Relaxed surfaces of Na7Nb4Bi3O21 (R3)

Miller indices refer to the conventional cell with roughly a = 14.5 Å, c = 15.6 Å. A slab's termination, or an adsorbate's site, needn't be the most stable one. Unless it was free, the lattice is the bulk crystal's, which may come from another functional.

A (0001) slab (12 Bi, 28 Na, 16 Nb and 84 O atoms), relaxed in r2SCAN with the first 56 atoms held:
140
Lattice="14.4777 0 0 7.2389 12.5381 0 0 0 24.4319" pbc="T T F"
O 4.58 1.483 10.745
O 7.289 2.463 10.748
O 10.904 3.225 10.745
O 16.558 4.304 10.741
O 5.728 4.994 10.748
O 8.7 5.08 10.748
O 11.474 6.072 10.71
O 15.028 6.859 10.745
O 17.96 6.901 10.71
O 6.233 7.831 10.745
O 9.926 8.584 10.741
O 12.904 8.631 10.745
O 15.501 9.585 10.745
O 14 12.103 10.71
O 16.949 12.187 10.741
O 12.426 0.686 10.756
O 1.619 1.434 10.756
O 13.861 3.277 10.753
O 7.671 10.419 10.756
O 19.187 10.366 10.753
O 10.385 11.433 10.753
Na 0 0 11.804
Na 9.31 1.759 11.791
Na 4.107 3.596 11.791
Na 13.457 5.38 11.816
Na 8.3 7.184 11.791
Na 17.567 8.964 11.816
Na 12.409 10.732 11.816
Na 6.188 1.22 12.616
Na 15.511 2.979 12.633
Na 10.327 4.749 12.616
Na 5.201 6.569 12.616
Na 14.478 8.359 12.619
Na 9.302 10.154 12.633
Na 18.62 11.943 12.633
O 10.797 1.444 13.649
O 3.091 2.465 13.649
O 7.828 8.629 13.649
O 8.204 0.683 13.664
O 14.024 1.487 13.668
O 5.769 3.337 13.691
O 8.703 3.328 13.691
O 12.376 4.24 13.66
O 14.97 5.012 13.667
O 3.728 5.092 13.664
O 7.244 5.873 13.691
O 9.784 6.764 13.664
O 12.994 6.866 13.674
O 16.512 7.821 13.674
O 19.095 8.598 13.66
O 11.333 9.606 13.667
O 13.926 10.39 13.674
O 17.13 10.459 13.667
O 20.656 11.402 13.668
O 8.753 12.187 13.668
O 11.962 12.238 13.66
Na 0 0 7.686
Na 9.291 1.79 7.69
Na 4.144 3.597 7.69
Na 13.401 5.416 7.696
Na 8.282 7.151 7.69
Na 17.565 8.898 7.696
Na 12.467 10.763 7.696
O 7.799 0.279 8.443
O 3.581 5.644 8.443
O 10.336 6.615 8.443
O 4.639 0.257 8.451
O 11.325 1.217 8.461
O 13.948 2.041 8.468
O 2.63 2.122 8.461
O 6.177 3.018 8.461
O 8.775 3.84 8.461
O 11.935 3.889 8.451
O 15.431 4.845 8.468
O 6.764 5.68 8.461
O 13.027 7.509 8.497
O 15.939 7.527 8.497
O 5.142 8.392 8.451
O 7.761 9.2 8.461
O 10.958 9.29 8.468
O 14.467 10.04 8.497
O 17.044 10.941 8.468
O 20.214 11.059 8.468
O 9.271 11.976 8.468
Bi 6.225 1.181 9.39
Bi 15.507 3.004 9.406
Bi 10.343 4.801 9.39
Bi 5.149 6.557 9.39
Nb 14.478 8.359 9.392
Bi 9.326 10.144 9.406
Bi 18.6 11.928 9.406
Nb 3.108 0.604 9.806
Nb 12.4 2.39 9.806
Nb 7.239 4.179 9.807
Nb 16.478 6.021 9.81
Nb 11.453 7.796 9.81
Nb 6.208 9.544 9.806
Nb 15.502 11.26 9.81
Bi 3.104 0.624 14.583
Bi 12.385 2.376 14.583
Nb 7.239 4.179 14.586
Bi 16.561 5.963 14.604
Bi 11.362 7.753 14.604
Bi 6.227 9.538 14.583
Bi 15.511 11.36 14.604
Nb 0 0 15.049
Nb 9.238 1.847 15.032
Nb 4.22 3.614 15.032
Nb 13.441 5.361 15.042
Nb 8.259 7.077 15.032
Nb 17.592 8.959 15.042
Nb 12.4 10.755 15.042
O 9.335 0.144 15.937
O 12.961 0.787 15.938
O 1.44 0.921 15.938
O 4.269 1.9 15.896
O 7.788 2.667 15.941
O 10.697 2.747 15.896
O 13.489 3.663 15.936
O 2.696 4.382 15.937
O 5.654 4.46 15.941
O 8.274 5.412 15.941
O 11.946 6.163 15.95
O 17.645 7.263 15.95
O 6.75 7.891 15.896
O 9.686 8.012 15.937
O 19.039 9.85 15.936
O 7.316 10.831 15.938
O 10.905 11.563 15.936
O 13.843 11.649 15.95
O 14.89 6.248 15.952
O 12.443 9.057 15.952
O 16.1 9.771 15.952
Na 15.528 3.018 16.629
Na 14.478 8.359 16.624
Na 9.327 10.12 16.629
Na 18.578 11.939 16.629
Na 6.247 1.204 16.683
Na 10.312 4.808 16.683
Na 5.158 6.527 16.683
